Relaxed surfaces of Mn2Al3 (P4132)

Miller indices refer to the conventional cell with roughly a = 6.3 Å. A slab's termination, or an adsorbate's site, needn't be the most stable one. Unless it was free, the lattice is the bulk crystal's, which may come from another functional.

A (210) slab (96 Al and 64 Mn atoms), relaxed in r2SCAN with the first 60 atoms held:
160
Lattice="13.0597 0 0 -0.211 14.6101 0 0 0 26.3153" pbc="T T F"
Al 5.133 9.38 11.031
Al 11.663 9.38 11.031
Al 5.735 4.694 11.548
Al 12.265 4.694 11.548
Al 0.274 7.243 11.543
Al 6.804 7.243 11.543
Mn 2.792 8.224 11.476
Mn 9.322 8.224 11.476
Al 2.852 10.916 11.533
Al 9.382 10.916 11.533
Al 3.625 3.024 11.828
Al 10.155 3.024 11.828
Al 2.441 5.557 11.83
Al 8.97 5.557 11.83
Al 6.097 14.002 11.817
Al 12.627 14.002 11.817
Mn 6.198 2.048 11.888
Mn 12.728 2.048 11.888
Al 2.041 0.891 12.339
Al 8.571 0.891 12.339
Mn 5.231 11.569 12.614
Mn 11.761 11.569 12.614
Mn 3.58 13.362 12.563
Mn 10.109 13.362 12.563
Al 0.742 9.694 12.705
Al 7.272 9.694 12.705
Mn 1.246 3.501 12.997
Mn 7.776 3.501 12.997
Al 4.541 6.766 13.057
Al 11.071 6.766 13.057
Al 1.238 12.314 13.224
Al 7.768 12.314 13.224
Mn 4.566 0.91 13.318
Mn 11.095 0.91 13.318
Al 4.037 9.404 13.565
Al 10.566 9.404 13.565
Mn 0.385 5.712 13.715
Mn 6.915 5.712 13.715
Mn 2.017 7.539 13.658
Mn 8.547 7.539 13.658
Al 5.239 3.545 13.959
Al 11.769 3.545 13.959
Mn 2.897 2.389 14.404
Mn 9.427 2.389 14.404
Al 0.38 1.408 14.472
Al 6.91 1.408 14.472
Al 2.958 5.081 14.462
Al 9.488 5.081 14.462
Al 5.63 13.469 14.477
Al 12.159 13.469 14.477
Al 6.203 8.167 14.746
Al 12.732 8.167 14.746
Mn 6.092 10.823 14.816
Mn 12.622 10.823 14.816
Al 3.519 11.799 14.756
Al 10.049 11.799 14.756
Al 2.335 14.331 14.758
Al 8.865 14.331 14.758
Al 1.936 9.666 15.268
Al 8.466 9.666 15.268
Mn 1.22 0.494 7.132
Mn 7.75 0.494 7.132
Al 4.595 3.86 7.256
Al 11.124 3.86 7.256
Mn 2.062 4.663 7.686
Mn 8.592 4.663 7.686
Al 4.071 6.451 7.733
Al 10.601 6.451 7.733
Mn 0.371 2.837 7.839
Mn 6.901 2.837 7.839
Al 5.226 0.806 7.889
Al 11.755 0.806 7.889
Mn 2.861 13.909 8.38
Mn 9.391 13.909 8.38
Al 2.924 2.185 8.491
Al 9.454 2.185 8.491
Al 5.841 10.555 8.618
Al 12.371 10.555 8.618
Al 0.141 13.129 8.564
Al 6.67 13.129 8.564
Mn 6.044 7.951 8.725
Mn 12.574 7.951 8.725
Al 6.227 5.319 8.842
Al 12.757 5.319 8.842
Al 3.503 8.962 8.917
Al 10.033 8.962 8.917
Al 2.17 11.344 8.86
Al 8.7 11.344 8.86
Al 1.965 6.763 9.353
Al 8.495 6.763 9.353
Mn 5.347 2.826 9.692
Mn 11.877 2.826 9.692
Mn 3.689 4.591 9.736
Mn 10.219 4.591 9.736
Al 0.792 0.932 9.77
Al 7.322 0.932 9.77
Mn 1.143 9.3 10.073
Mn 7.673 9.3 10.073
Al 4.418 12.532 10.11
Al 10.947 12.532 10.11
Al 1.346 3.543 10.297
Al 7.876 3.543 10.297
Mn 4.495 6.809 10.411
Mn 11.025 6.809 10.411
Al 4.186 0.615 10.563
Al 10.716 0.615 10.563
Mn 1.912 13.382 10.675
Mn 8.442 13.382 10.675
Mn 0.27 11.551 10.817
Mn 6.8 11.551 10.817
Mn 3.694 7.527 15.463
Mn 10.224 7.527 15.463
Mn 5.351 5.723 15.583
Mn 11.88 5.723 15.583
Al 0.852 3.869 15.692
Al 7.381 3.869 15.692
Al 4.641 0.957 15.945
Al 11.171 0.957 15.945
Mn 1.156 12.274 15.86
Mn 7.685 12.274 15.86
Al 1.338 6.559 16.165
Al 7.867 6.559 16.165
Mn 4.484 9.707 16.271
Mn 11.014 9.707 16.271
Mn 2.103 1.672 16.52
Mn 8.632 1.672 16.52
Al 4.093 3.567 16.504
Al 10.623 3.567 16.504
Mn 0.261 14.478 16.61
Mn 6.791 14.478 16.61
Al 5.131 12.217 16.994
Al 11.661 12.217 16.994
Al 0.277 10.052 17.447
Al 6.807 10.052 17.447
Al 2.892 13.79 17.414
Al 9.421 13.79 17.414
Al 5.621 7.642 17.454
Al 12.151 7.642 17.454
Mn 2.69 11.102 17.502
Mn 9.219 11.102 17.502
Al 3.598 5.93 17.741
Al 10.128 5.93 17.741
Al 2.624 8.484 17.699
Al 9.153 8.484 17.699
Al 6.26 2.289 17.767
Al 12.789 2.289 17.767
Mn 6.262 5.003 17.884
Mn 12.792 5.003 17.884
Mn 3.792 1.649 18.335
Mn 10.322 1.649 18.335
Al 1.964 3.602 18.364
Al 8.494 3.602 18.364
Al 0.759 12.609 18.491
Al 7.289 12.609 18.491
Mn 5.303 14.425 18.598
Mn 11.833 14.425 18.598
Al 1.527 0.696 18.989
Al 8.057 0.696 18.989
Mn 4.443 3.866 19.269
Mn 10.973 3.866 19.269

A (310) slab (72 Al and 48 Mn atoms, net moment 0.2 μB), relaxed in r2SCAN:
120
Lattice="6.5532 0 0 0 20.749 0 0 0 28.62" pbc="T T F"
Mn 5.419 16.785 7.086
Al 1.832 13.502 7.822
Al 1.371 16.643 8.035
Mn 6.107 14.667 8.261
Mn 3.616 18.039 8.329
Mn 4.392 12.716 8.391
Al 4.231 20.644 8.395
Al 6.257 18.941 8.481
Al 2.436 10.941 8.56
Al 3.631 15.269 8.689
Mn 5.406 2.215 9.05
Al 0.258 12.287 9.546
Al 1.973 19.81 9.675
Mn 0.521 9.636 9.796
Al 1.424 2.059 9.915
Al 0.577 7.016 9.9
Al 5.745 16.719 9.883
Al 2.982 8.611 10.036
Mn 1.226 14.871 10.056
Mn 6.149 0.122 10.187
Al 4.593 10.783 10.181
Mn 3.615 3.548 10.27
Al 6.242 4.463 10.267
Al 4.186 6.207 10.346
Mn 2.835 13.034 10.29
Mn 4.48 18.967 10.524
Al 2.452 17.122 10.575
Al 5.217 14.198 10.747
Al 3.641 0.793 10.903
Mn 5.332 8.415 11.235
Mn 2.053 10.959 11.269
Al 0.332 18.565 11.566
Al 1.941 5.297 11.707
Al 5.837 2.235 11.798
Mn 1.235 0.343 11.974
Al 1.306 8.46 12.149
Al 0.772 13.193 12.104
Mn 0.444 15.911 12.1
Al 2.953 14.864 12.192
Mn 2.834 19.237 12.24
Mn 6.112 6.32 12.274
Mn 4.438 4.461 12.428
Al 6.231 10.661 12.414
Al 4.6 17.051 12.352
Al 2.373 2.653 12.517
Mn 3.707 9.661 12.523
Al 4.137 12.337 12.481
Al 5.262 20.396 12.722
Al 3.597 7.024 12.906
Mn 2.084 17.174 13.299
Mn 5.362 14.596 13.382
Al 0.314 4.064 13.599
Al 5.724 8.437 13.935
Al 1.943 11.392 13.856
Mn 0.442 1.401 14.012
Mn 1.196 6.573 14.029
Al 2.956 0.37 14.086
Al 0.823 19.409 14.096
Mn 2.829 4.738 14.238
Al 4.579 2.554 14.27
Al 1.302 14.697 14.349
Mn 6.105 12.514 14.382
Al 6.233 16.881 14.534
Al 4.1 18.591 14.524
Mn 4.472 10.678 14.591
Mn 3.719 15.85 14.608
Al 2.448 8.814 14.684
Al 5.22 5.859 14.764
Al 3.591 13.188 15.021
Mn 2.086 2.655 15.238
Mn 5.361 0.078 15.321
Al 0.321 10.228 15.714
Al 1.986 17.605 15.898
Al 0.861 4.914 16.139
Mn 0.43 7.59 16.097
Al 5.65 14.599 16.103
Al 2.954 6.59 16.206
Mn 1.162 12.791 16.192
Al 1.324 0.2 16.268
Mn 2.835 10.931 16.346
Al 6.23 2.388 16.428
Mn 6.111 18.764 16.38
Mn 3.721 1.34 16.52
Al 4.048 4.058 16.516
Al 4.582 8.792 16.471
Mn 4.512 16.908 16.646
Al 2.56 15.017 16.822
Al 5.218 11.955 16.913
Al 3.608 19.435 17.054
Mn 5.329 6.292 17.351
Mn 2.056 8.837 17.385
Al 0.364 16.459 17.717
Al 1.941 3.054 17.873
Al 5.728 0.129 18.045
Mn 1.203 19.033 18.096
Mn 6.111 4.218 18.33
Al 0.91 11.044 18.273
Mn 0.338 13.704 18.35
Al 1.317 6.468 18.439
Al 2.965 12.789 18.353
Mn 2.873 17.129 18.433
Mn 4.503 2.38 18.564
Al 6.258 8.64 18.584
Al 2.469 0.532 18.737
Al 3.853 10.236 18.72
Al 4.701 15.193 18.705
Mn 3.797 7.616 18.824
Al 5.249 18.19 18.945
Al 3.534 4.965 19.074
Mn 2.129 15.037 19.57
Al 0.355 1.983 19.931
Al 5.712 6.31 20.06
Al 2.981 19.06 20.139
Mn 1.115 4.535 20.229
Al 0.955 17.357 20.225
Mn 0.34 19.961 20.291
Mn 2.83 2.585 20.359
Al 4.648 0.609 20.585
Al 5.108 3.75 20.798
Mn 2.142 0.467 21.534

A (111) slab (72 Al and 48 Mn atoms), relaxed in r2SCAN with the first 40 atoms held:
120
Lattice="9.3089 0 0 0 15.9899 0 0 0 24.9854" pbc="T T F"
Al 3.491 2.978 10.913
Al 0.799 3.59 10.911
Al 2.653 5.6 10.894
Al 8.145 10.973 10.913
Al 5.454 11.585 10.911
Al 7.308 13.595 10.894
Mn 1.769 1.038 11.5
Mn 5.213 5.057 11.47
Mn 9.304 6.103 11.499
Mn 6.424 9.033 11.5
Mn 0.558 13.052 11.47
Mn 4.649 14.098 11.499
Mn 6.987 6.725 11.934
Mn 2.332 14.72 11.934
Al 4.328 0.684 12.208
Al 7.677 4.075 12.204
Al 4.328 7.467 12.199
Al 8.983 8.679 12.208
Al 3.023 12.07 12.204
Al 8.983 15.462 12.199
Mn 6.987 1.425 12.473
Mn 2.332 9.42 12.473
Mn 9.304 2.047 12.908
Mn 5.213 3.094 12.937
Mn 1.769 7.113 12.907
Mn 4.649 10.042 12.908
Mn 0.558 11.089 12.937
Mn 6.424 15.108 12.907
Al 2.653 2.551 13.513
Al 0.799 4.56 13.496
Al 3.491 5.172 13.494
Al 7.308 10.546 13.513
Al 5.454 12.555 13.496
Al 8.145 13.167 13.494
Al 1.528 0.147 14.091
Al 6.182 5.38 14.069
Al 8.613 6.761 14.08
Al 6.182 8.142 14.091
Al 1.528 13.375 14.069
Al 3.959 14.756 14.08
Al 2.608 0.271 7.225
Al 8.178 5.657 7.222
Al 5.476 6.122 7.25
Al 7.263 8.266 7.225
Al 3.524 13.652 7.222
Al 0.822 14.117 7.25
Mn 0.039 0.655 7.6
Mn 6.465 3.743 7.644
Mn 0.484 7.653 7.614
Mn 4.693 8.65 7.6
Mn 1.81 11.738 7.644
Mn 5.138 15.648 7.614
Mn 6.978 1.382 8.21
Al 4.367 2.145 8.22
Mn 2.324 9.377 8.21
Al 9.021 10.14 8.22
Al 9.012 3.271 8.257
Al 2.965 6.702 8.261
Al 4.357 11.266 8.257
Al 7.62 14.697 8.261
Mn 2.318 4.057 8.571
Mn 6.973 12.052 8.571
Mn 4.61 4.64 9.146
Mn 9.265 12.635 9.146
Mn 1.766 1.759 9.154
Mn 0.564 5.733 9.197
Mn 6.42 9.754 9.154
Mn 5.219 13.728 9.197
Al 7.313 5.176 9.764
Al 5.443 7.173 9.76
Al 8.162 7.835 9.75
Al 2.658 13.17 9.764
Al 0.789 15.168 9.76
Al 3.507 15.83 9.75
Al 8.627 1.432 10.31
Al 6.142 2.768 10.332
Al 1.563 7.981 10.329
Al 3.972 9.427 10.31
Al 1.488 10.763 10.332
Al 6.217 15.976 10.329
Al 8.156 0.311 14.667
Al 5.438 0.967 14.683
Al 7.303 2.98 14.687
Al 3.502 8.305 14.667
Al 0.784 8.962 14.683
Al 2.648 10.975 14.687
Mn 0.541 2.461 15.192
Mn 4.641 3.484 15.204
Mn 1.756 6.407 15.189
Mn 5.196 10.456 15.192
Mn 9.296 11.479 15.204
Mn 6.41 14.402 15.189
Mn 2.318 4.116 15.537
Mn 6.973 12.111 15.537
Al 2.988 1.479 16.189
Al 8.992 4.864 16.161
Al 4.336 6.033 16.194
Mn 7 6.789 16.195
Al 7.642 9.474 16.189
Al 4.337 12.859 16.161
Al 8.991 14.028 16.194
Mn 2.346 14.784 16.195
Mn 0.51 0.547 16.802
Mn 0.048 7.443 16.836
Mn 5.165 8.541 16.802
Mn 4.703 15.438 16.836
Mn 6.386 4.443 16.899
Mn 1.732 12.438 16.899
Al 5.518 1.954 17.267
Al 8.128 2.492 17.314
Al 2.623 7.949 17.252
Al 0.864 9.949 17.267
Al 3.474 10.487 17.314
Al 7.278 15.944 17.252
Al 1.335 2.959 17.715
Al 3.854 3.866 17.725
Al 1.775 5.553 17.731
Al 5.99 10.954 17.715
Al 8.509 11.861 17.725
Al 6.429 13.548 17.731

A (210) slab (96 Al and 64 Mn atoms), relaxed in r2SCAN with the first 60 atoms held:
160
Lattice="13.0597 0 0 -0.211 14.6101 0 0 0 25.7248" pbc="T T F"
Mn 3.58 13.362 10.814
Mn 10.109 13.362 10.814
Mn 5.231 11.569 10.865
Mn 11.761 11.569 10.865
Al 0.742 9.694 10.956
Al 7.272 9.694 10.956
Mn 1.246 3.501 11.248
Mn 7.776 3.501 11.248
Al 4.541 6.766 11.308
Al 11.071 6.766 11.308
Al 1.238 12.314 11.475
Al 7.768 12.314 11.475
Mn 4.566 0.91 11.569
Mn 11.095 0.91 11.569
Al 4.037 9.404 11.816
Al 10.566 9.404 11.816
Mn 2.017 7.539 11.909
Mn 8.547 7.539 11.909
Mn 0.385 5.712 11.966
Mn 6.915 5.712 11.966
Al 5.239 3.545 12.21
Al 11.769 3.545 12.21
Al 0.38 1.408 12.723
Al 6.91 1.408 12.723
Mn 2.897 2.389 12.655
Mn 9.427 2.389 12.655
Al 2.958 5.081 12.713
Al 9.488 5.081 12.713
Al 5.63 13.469 12.728
Al 12.159 13.469 12.728
Al 6.203 8.167 12.997
Al 12.732 8.167 12.997
Al 3.519 11.799 13.007
Al 10.049 11.799 13.007
Al 2.335 14.331 13.01
Al 8.865 14.331 13.01
Mn 6.092 10.823 13.067
Mn 12.622 10.823 13.067
Al 1.936 9.666 13.519
Al 8.466 9.666 13.519
Mn 3.685 7.526 13.743
Mn 10.215 7.526 13.743
Mn 5.337 5.734 13.794
Mn 11.866 5.734 13.794
Al 0.847 3.859 13.885
Al 7.377 3.859 13.885
Al 4.647 0.931 14.237
Al 11.176 0.931 14.237
Mn 1.14 12.275 14.177
Mn 7.67 12.275 14.177
Al 1.344 6.479 14.404
Al 7.874 6.479 14.404
Mn 4.46 9.685 14.498
Mn 10.99 9.685 14.498
Al 4.142 3.569 14.745
Al 10.672 3.569 14.745
Mn 2.122 1.704 14.837
Mn 8.652 1.704 14.837
Mn 0.279 14.487 14.894
Mn 6.809 14.487 14.894
Mn 6.066 7.948 7.015
Mn 12.596 7.948 7.015
Al 6.296 5.281 7.216
Al 12.826 5.281 7.216
Al 3.508 8.954 7.164
Al 10.038 8.954 7.164
Al 2.274 11.3 7.219
Al 8.804 11.3 7.219
Al 1.985 6.803 7.607
Al 8.514 6.803 7.607
Mn 3.572 4.606 7.728
Mn 10.102 4.606 7.728
Mn 5.424 2.845 7.832
Mn 11.954 2.845 7.832
Al 0.536 0.725 7.953
Al 7.066 0.725 7.953
Al 4.509 12.471 8.342
Al 11.039 12.471 8.342
Mn 1.141 9.3 8.351
Mn 7.67 9.3 8.351
Al 1.373 3.304 8.534
Al 7.903 3.304 8.534
Mn 4.498 6.809 8.557
Mn 11.028 6.809 8.557
Al 4.268 0.605 8.775
Al 10.798 0.605 8.775
Mn 1.98 13.436 8.767
Mn 8.51 13.436 8.767
Mn 0.338 11.577 9.023
Mn 6.868 11.577 9.023
Al 5.168 9.505 9.157
Al 11.698 9.505 9.157
Mn 2.809 8.241 9.746
Mn 9.339 8.241 9.746
Al 5.816 4.698 9.797
Al 12.346 4.698 9.797
Al 0.256 7.26 9.794
Al 6.786 7.26 9.794
Al 2.862 10.939 9.821
Al 9.392 10.939 9.821
Al 3.655 3.033 10.039
Al 10.185 3.033 10.039
Al 2.374 5.56 10.032
Al 8.904 5.56 10.032
Al 6.105 13.971 10.078
Al 12.635 13.971 10.078
Mn 6.173 2.018 10.173
Mn 12.702 2.018 10.173
Al 2.065 0.893 10.493
Al 8.595 0.893 10.493
Al 5.16 12.3 15.238
Al 11.689 12.3 15.238
Mn 2.763 11.169 15.6
Mn 9.293 11.169 15.6
Al 2.822 13.875 15.606
Al 9.351 13.875 15.606
Al 5.658 7.617 15.7
Al 12.188 7.617 15.7
Al 0.286 10.15 15.662
Al 6.815 10.15 15.662
Al 6.325 2.302 15.896
Al 12.855 2.302 15.896
Al 3.585 5.918 15.947
Al 10.115 5.918 15.947
Al 2.513 8.485 15.939
Al 9.042 8.485 15.939
Mn 6.193 4.974 15.967
Mn 12.723 4.974 15.967
Al 2.062 3.696 16.631
Al 8.592 3.696 16.631
Mn 3.864 1.623 16.682
Mn 10.394 1.623 16.682
Al 0.821 12.625 16.933
Al 7.35 12.625 16.933
Mn 5.335 14.416 16.974
Mn 11.865 14.416 16.974
Mn 1.225 6.428 17.125
Mn 7.754 6.428 17.125
Al 4.576 9.901 17.178
Al 11.106 9.901 17.178
Al 1.494 0.773 17.336
Al 8.024 0.773 17.336
Mn 4.572 3.846 17.406
Mn 11.102 3.846 17.406
Al 3.749 12.521 17.688
Al 10.279 12.521 17.688
Mn 2.094 10.434 17.919
Mn 8.624 10.434 17.919
Mn 0.278 8.652 17.969
Mn 6.807 8.652 17.969
Al 5.217 6.4 18.136
Al 11.747 6.4 18.136
Al 5.818 1.841 18.535
Al 12.348 1.841 18.535
Al 2.949 7.981 18.532
Al 9.479 7.981 18.532
Al 0.321 4.323 18.609
Al 6.851 4.323 18.609
Mn 2.815 5.336 18.671
Mn 9.344 5.336 18.671

A (211) slab (48 Al and 32 Mn atoms, net moment 0.9 μB), relaxed in r2SCAN with the first 31 atoms held:
80
Lattice="9.3089 0 0 0 11.2625 0 0 0 24.6764" pbc="T T F"
Al 8.145 5.825 10.397
Al 4.328 9.559 10.354
Mn 6.424 7.85 10.491
Al 2.653 3.37 10.754
Mn 6.987 10.17 10.851
Al 1.528 5.829 11.01
Mn 5.213 2.666 11.116
Al 7.677 1.496 11.48
Mn 9.304 3.643 11.492
Al 3.959 7.127 11.48
Mn 9.304 10.612 11.468
Mn 5.213 0.326 11.845
Al 1.528 8.426 11.951
Mn 6.987 4.084 12.109
Al 2.653 10.885 12.207
Mn 6.424 6.405 12.47
Al 4.328 4.695 12.606
Al 8.145 8.429 12.563
Al 5.454 9.008 12.764
Al 0.799 1.522 12.861
Al 8.983 5.835 13.019
Al 3.491 2.101 13.062
Mn 1.769 4.125 13.156
Al 7.308 10.908 13.418
Mn 2.332 6.446 13.516
Al 6.182 2.105 13.674
Mn 0.558 10.204 13.78
Al 8.613 3.403 14.145
Mn 4.649 6.887 14.133
Al 3.023 9.034 14.145
Mn 4.649 11.181 14.157
Mn 6.508 2.617 7.024
Al 4.262 0.993 7.199
Al 8.215 4.663 7.315
Al 9.058 2.146 7.545
Al 5.532 5.07 7.498
Mn 1.632 0.262 7.604
Al 0.816 8.94 7.589
Al 3.511 9.71 7.773
Al 7.363 7.153 8.023
Mn 2.302 2.667 8.122
Mn 0.519 6.42 8.349
Al 6.222 9.557 8.334
Al 2.974 5.296 8.626
Mn 4.725 7.418 8.566
Mn 4.64 3.049 8.765
Al 8.603 10.901 8.79
Mn 0.571 4.091 9.222
Al 6.103 0.857 9.269
Mn 2.383 7.8 9.423
Al 7.305 3.328 9.532
Mn 1.77 10.181 9.81
Al 3.484 0.887 9.873
Al 8.997 8.427 9.94
Al 0.779 1.485 10.052
Al 5.439 5.244 10.197
Mn 0.564 7.852 14.533
Al 6.225 4.712 14.595
Mn 2.324 0.389 14.694
Al 7.321 7.134 14.861
Mn 1.765 2.732 15.096
Al 3.535 4.675 15.18
Al 9.021 0.922 15.478
Al 0.847 5.276 15.548
Al 5.403 8.97 15.62
Al 8.187 9.581 15.742
Al 4.322 2.021 15.881
Mn 6.398 0.224 16.036
Mn 6.996 2.686 16.127
Al 2.774 7.25 16.157
Al 1.441 9.757 16.329
Mn 5.234 6.414 16.424
Al 3.91 10.784 16.742
Al 7.65 5.252 16.934
Mn 0.023 3.142 17.013
Mn 0.175 7.466 16.956
Al 1.842 1.135 17.215
Mn 5.165 4.115 17.339
Al 2.579 3.744 17.474
Mn 7.032 7.947 17.464

A (211) slab (96 Al and 64 Mn atoms, net moment 1.4 μB), relaxed in r2SCAN with the first 62 atoms held:
160
Lattice="11.2625 0 0 0 18.6178 0 0 0 24.9393" pbc="T T F"
Al 9.559 4.98 10.617
Al 9.559 14.289 10.617
Al 5.825 1.164 10.66
Al 5.825 10.473 10.66
Mn 7.85 2.885 10.754
Mn 7.85 12.194 10.754
Al 3.37 6.656 11.016
Al 3.37 15.965 11.016
Mn 10.17 2.322 11.114
Mn 10.17 11.631 11.114
Al 5.829 7.781 11.272
Al 5.829 17.09 11.272
Mn 2.666 4.096 11.378
Mn 2.666 13.405 11.378
Mn 10.612 0.005 11.731
Al 1.496 1.631 11.743
Al 7.127 5.35 11.743
Mn 10.612 9.314 11.731
Al 1.496 10.94 11.743
Al 7.127 14.659 11.743
Mn 3.643 0.005 11.755
Mn 3.643 9.314 11.755
Mn 0.326 4.096 12.108
Mn 0.326 13.405 12.108
Al 8.426 7.781 12.214
Al 8.426 17.09 12.214
Mn 4.084 2.322 12.372
Mn 4.084 11.631 12.372
Al 10.885 6.656 12.47
Al 10.885 15.965 12.47
Mn 6.405 2.885 12.733
Mn 6.405 12.194 12.733
Al 8.429 1.164 12.826
Al 8.429 10.473 12.826
Al 4.695 4.98 12.869
Al 4.695 14.289 12.869
Al 9.008 3.855 13.027
Al 9.008 13.164 13.027
Al 1.522 8.51 13.124
Al 1.522 17.818 13.124
Al 5.835 0.326 13.282
Al 2.101 5.818 13.325
Al 5.835 9.635 13.282
Al 2.101 15.127 13.325
Mn 4.125 7.54 13.418
Mn 4.125 16.849 13.418
Al 10.908 2.001 13.681
Al 10.908 11.31 13.681
Mn 6.446 6.976 13.779
Mn 6.446 16.285 13.779
Al 2.105 3.127 13.937
Al 2.105 12.435 13.937
Mn 10.204 8.751 14.043
Mn 10.204 18.06 14.043
Al 3.403 0.696 14.408
Mn 6.887 4.66 14.396
Mn 11.181 4.66 14.42
Al 9.034 6.286 14.408
Al 3.403 10.005 14.408
Mn 6.887 13.969 14.396
Mn 11.181 13.969 14.42
Al 9.034 15.595 14.408
Al 7.193 6.616 7.215
Mn 2.64 2.823 7.282
Mn 2.623 12.102 7.276
Al 0.965 5.045 7.472
Al 1.001 14.359 7.457
Al 4.667 1.126 7.583
Al 4.672 10.375 7.575
Al 5.104 3.846 7.713
Al 2.151 0.265 7.807
Al 8.94 8.504 7.792
Al 2.134 9.563 7.812
Al 5.074 13.066 7.763
Mn 0.247 7.67 7.869
Mn 0.264 16.987 7.868
Al 8.94 17.803 7.853
Al 9.662 5.808 7.992
Al 9.715 15.103 8.037
Al 7.159 1.951 8.292
Al 7.147 11.24 8.302
Mn 2.636 7.011 8.393
Mn 2.669 16.322 8.387
Al 9.578 3.084 8.611
Mn 6.42 8.747 8.605
Al 9.555 12.391 8.594
Mn 6.419 18.108 8.606
Mn 7.439 4.542 8.791
Mn 7.417 13.889 8.825
Al 5.296 15.643 8.885
Mn 3.046 4.675 9.025
Al 5.245 6.334 8.976
Mn 3.055 13.977 9.02
Al 10.9 0.703 9.051
Al 10.897 10.015 9.056
Al 0.869 3.199 9.536
Mn 4.085 8.739 9.487
Al 0.859 12.514 9.526
Mn 4.094 18.053 9.482
Mn 7.798 16.233 9.682
Al 3.326 2.005 9.799
Mn 7.818 6.964 9.8
Al 3.329 11.315 9.792
Mn 10.186 7.548 10.07
Al 0.888 15.133 10.133
Mn 10.181 16.849 10.074
Al 8.426 0.311 10.206
Al 0.889 5.822 10.152
Al 8.419 9.61 10.185
Al 1.483 8.531 10.322
Al 1.486 17.84 10.315
Al 5.257 3.868 10.433
Al 5.246 13.176 10.461
Mn 7.871 8.745 14.782
Mn 7.85 18.06 14.799
Al 4.715 3.089 14.854
Mn 0.384 6.974 14.942
Al 4.719 12.386 14.861
Mn 0.39 16.291 14.962
Al 7.137 1.989 15.121
Al 7.148 11.295 15.122
Mn 2.729 7.529 15.417
Al 4.678 15.082 15.438
Mn 2.733 16.855 15.358
Al 4.671 5.825 15.559
Al 0.917 0.279 15.748
Al 0.927 9.584 15.716
Al 5.297 8.471 15.793
Al 5.281 17.77 15.804
Al 8.976 3.918 15.883
Al 8.985 13.206 15.871
Al 9.581 1.125 16.011
Al 9.599 10.421 16.016
Al 2.023 4.992 16.105
Al 2.029 14.291 16.141
Mn 0.229 2.914 16.278
Mn 0.248 12.206 16.297
Mn 2.687 2.302 16.395
Al 7.253 6.538 16.431
Mn 2.712 11.607 16.391
Al 7.248 15.852 16.419
Al 9.767 7.851 16.588
Al 9.756 17.176 16.594
Mn 6.411 4.075 16.657
Mn 6.431 13.39 16.69
Al 10.807 5.378 17.028
Al 10.791 14.7 17.005
Al 5.239 1.682 17.205
Mn 7.476 9.141 17.191
Al 5.29 10.971 17.214
Mn 7.46 18.457 17.228
Mn 3.149 9.285 17.306
Mn 3.151 18.582 17.276
Al 1.13 7.403 17.477
Al 1.142 16.764 17.481
Mn 4.125 13.445 17.58
Mn 7.936 2.296 17.717
Mn 4.113 4.15 17.654
Mn 7.969 11.588 17.728
Al 3.753 16.029 17.737
